Relaxed structures from a DFT study of CH2 adsorbed on hydroxylated monoclinic ZrO2(-111), with 4.5 bridging OH per nm²

They can include metastable forms and reference structures, such as a clean host or a free molecule. Learned potentials proposed many of the starting structures, and made any amorphous part.

A slab (CH14O78Zr36), relaxed in r2SCAN+rVV10 with the first 45 atoms held:
129
Lattice="11.9703 0 0 -4.9808 11.1149 0 0 0 27" pbc="T T F"
H 0.136 2.003 5.001
H 6.455 5.707 5.001
H 0.808 9.414 5
H 7.439 2.711 5.131
H 1.79 6.416 5.131
H -3.862 10.115 5.135
O -0.314 2.757 5.399
O 6.005 6.461 5.4
O 0.357 10.167 5.4
O 7.946 3.331 5.665
O 2.297 7.037 5.664
O -3.355 10.739 5.665
O 10.665 0.424 6.316
O 5.014 4.129 6.315
O -0.636 7.834 6.316
O 4.149 0.677 6.63
O 8.146 0.699 6.563
Zr 9.684 2.355 6.648
O -1.501 4.382 6.631
O 2.496 4.404 6.561
Zr 4.033 6.059 6.648
O -3.155 8.109 6.562
O 4.819 8.087 6.63
Zr -1.617 9.764 6.647
Zr 3.741 2.632 7.046
Zr -1.91 6.337 7.046
Zr 4.411 10.042 7.046
Zr 6.226 0.108 7.101
Zr 0.575 3.813 7.1
Zr 6.894 7.518 7.101
O 1.75 2.014 7.175
O 8.07 5.719 7.178
O 2.42 9.424 7.178
Zr 0.501 0.4 7.405
Zr 6.821 4.106 7.405
Zr 1.17 7.811 7.405
O 5.89 2.14 7.743
O 0.24 5.845 7.743
O 6.559 9.55 7.743
O -0.659 2.231 8.026
O 5.661 5.936 8.027
O 0.011 9.641 8.027
O 8.57 3.07 8.241
O 2.919 6.775 8.241
O -2.731 10.48 8.24
O 3.802 3.016 8.985
O -1.859 6.705 8.99
O 4.469 10.419 8.987
O 6.686 0.197 9.315
O 1.028 3.903 9.32
O 7.354 7.602 9.32
O 0.239 0.311 9.548
O 6.566 4.02 9.546
O 0.906 7.721 9.542
Zr 5.557 2.031 9.84
Zr -0.09 5.737 9.845
Zr 6.231 9.44 9.85
O 4.249 0.462 10.013
O 4.916 7.874 10.015
O -1.401 4.166 10.053
Zr -0.275 2.333 10.185
Zr 6.035 6.043 10.171
Zr 0.384 9.747 10.169
Zr 8.626 3.553 10.273
Zr 2.968 7.261 10.258
Zr -2.682 10.964 10.258
O 9.734 1.726 10.423
O 4.091 5.433 10.416
O -1.562 9.131 10.411
Zr 8.425 0.151 10.571
Zr 2.773 3.864 10.581
Zr -2.879 7.569 10.587
O 1.806 1.871 10.857
O 8.096 5.572 10.895
O 2.441 9.278 10.875
O 7.299 1.998 11.113
O 1.651 5.703 11.111
O -4.003 9.404 11.112
O 4.551 2.893 11.436
O -1.112 6.597 11.441
O 5.206 10.299 11.446
O -0.207 2.739 12.201
O 6.085 6.533 12.201
O 0.432 10.228 12.194
O 3.343 7.367 12.396
O -2.315 11.061 12.394
O 8.969 3.655 12.466
O 8.074 0.035 12.661
O 2.447 3.754 12.676
O -3.217 7.464 12.686
Zr 1.531 1.764 13.011
Zr 7.833 5.486 13.03
Zr 2.185 9.185 13.019
O 0.249 0.163 13.268
Zr 7.745 2.052 13.283
O 6.581 3.877 13.323
Zr 2.126 5.793 13.32
O 0.932 7.586 13.259
Zr -3.556 9.495 13.333
Zr 4.589 3.258 13.376
Zr -1.065 6.98 13.379
Zr 5.246 10.7 13.387
O 5.822 1.468 13.833
Zr -1.279 3.623 13.831
O 0.187 5.213 13.849
O 4.178 5.222 13.798
Zr 4.966 7.259 13.791
O -1.475 8.926 13.806
Zr -0.688 10.951 13.786
O 9.725 1.53 13.861
O 6.493 8.896 13.874
O 3.33 1.761 14.117
O -2.354 5.489 14.121
O 3.984 9.19 14.113
O 0.482 2.557 14.723
O 6.699 6.266 14.782
O 1.057 9.972 14.762
O 3.002 6.857 15.027
O -2.666 10.555 15.029
O 8.23 3.015 15.326
H 7.214 6.904 15.29
H 1.569 10.6 15.283
H 1.859 0.195 15.418
H 0.951 3.015 15.424
H 2.547 7.61 15.422
H 7.667 3.757 15.578
C 9.625 3.239 15.877
H 9.867 2.322 16.416
H 9.526 4.061 16.592

A slab (CH14O78Zr36), relaxed in r2SCAN+rVV10 with the first 45 atoms held:
129
Lattice="11.9703 0 0 -4.9808 11.1149 0 0 0 27" pbc="T T F"
H 0.136 2.003 5.001
H 6.455 5.707 5.001
H 0.808 9.414 5
H 7.439 2.711 5.131
H 1.79 6.416 5.131
H -3.862 10.115 5.135
O -0.314 2.757 5.399
O 6.005 6.461 5.4
O 0.357 10.167 5.4
O 7.946 3.331 5.665
O 2.297 7.037 5.664
O -3.355 10.739 5.665
O 10.665 0.424 6.316
O 5.014 4.129 6.315
O -0.636 7.834 6.316
O 4.149 0.677 6.63
O 8.146 0.699 6.563
Zr 9.684 2.355 6.648
O -1.501 4.382 6.631
O 2.496 4.404 6.561
Zr 4.033 6.059 6.648
O -3.155 8.109 6.562
O 4.819 8.087 6.63
Zr -1.617 9.764 6.647
Zr 3.741 2.632 7.046
Zr -1.91 6.337 7.046
Zr 4.411 10.042 7.046
Zr 6.226 0.108 7.101
Zr 0.575 3.813 7.1
Zr 6.894 7.518 7.101
O 1.75 2.014 7.175
O 8.07 5.719 7.178
O 2.42 9.424 7.178
Zr 0.501 0.4 7.405
Zr 6.821 4.106 7.405
Zr 1.17 7.811 7.405
O 5.89 2.14 7.743
O 0.24 5.845 7.743
O 6.559 9.55 7.743
O -0.659 2.231 8.026
O 5.661 5.936 8.027
O 0.011 9.641 8.027
O 8.57 3.07 8.241
O 2.919 6.775 8.241
O -2.731 10.48 8.24
O 3.8 3.024 8.981
O -1.856 6.712 8.991
O 4.47 10.429 8.988
O 6.683 0.186 9.309
O 1.031 3.904 9.314
O 7.356 7.601 9.322
O 0.24 0.312 9.544
O 6.564 4.027 9.544
O 0.91 7.725 9.545
Zr 5.563 2.029 9.838
Zr -0.091 5.736 9.845
Zr 6.229 9.442 9.85
O 4.247 0.46 10.004
O -1.404 4.167 10.032
O 4.914 7.876 10.006
Zr -0.276 2.336 10.164
Zr 6.039 6.043 10.176
Zr 0.386 9.749 10.168
Zr 8.618 3.551 10.273
Zr 2.969 7.266 10.258
Zr -2.679 10.963 10.256
O 9.75 1.729 10.438
O 4.094 5.435 10.427
O -1.56 9.13 10.419
Zr 8.423 0.162 10.579
Zr 2.775 3.866 10.576
Zr -2.879 7.565 10.591
O 1.791 1.873 10.861
O 8.102 5.57 10.904
O 2.445 9.289 10.883
O 7.306 1.994 11.067
O 1.652 5.704 11.109
O -3.999 9.403 11.112
O 4.526 2.869 11.428
O -1.11 6.588 11.446
O 5.208 10.297 11.447
O -0.193 2.825 12.188
O 6.097 6.568 12.196
O 0.444 10.248 12.198
O 3.344 7.377 12.393
O -2.299 11.067 12.39
O 8.995 3.653 12.469
O 8.1 0.057 12.685
O 2.453 3.76 12.68
O -3.206 7.463 12.697
Zr 1.555 1.771 13.006
Zr 7.837 5.483 13.044
Zr 2.195 9.197 13.022
O 0.262 0.187 13.228
O 6.566 3.892 13.172
Zr 7.752 2.079 13.339
Zr 2.132 5.8 13.318
O 0.937 7.592 13.262
Zr -3.545 9.501 13.325
Zr 4.598 3.271 13.362
Zr -1.057 6.978 13.382
Zr 5.262 10.708 13.385
Zr -1.265 3.571 13.773
O 4.187 5.234 13.79
Zr 4.973 7.271 13.783
O -1.466 8.93 13.809
Zr -0.68 10.959 13.787
O 5.823 1.497 13.862
O 9.806 1.558 13.864
O 0.199 5.201 13.861
O 6.506 8.927 13.878
O 3.329 1.766 14.113
O -2.328 5.471 14.13
O 3.994 9.194 14.113
O 0.469 2.55 14.731
O 6.695 6.287 14.765
O 1.064 9.983 14.766
O 3.004 6.861 15.027
O -2.669 10.565 15.023
H 0.976 3.105 15.33
H 7.207 6.901 15.302
H 1.576 10.615 15.283
H 1.855 0.204 15.413
H 2.547 7.613 15.421
C 8.212 3.012 15.495
O 9.656 3.308 15.795
H 7.648 3.91 15.767
H 7.93 2.228 16.213
H 9.667 4.119 16.312
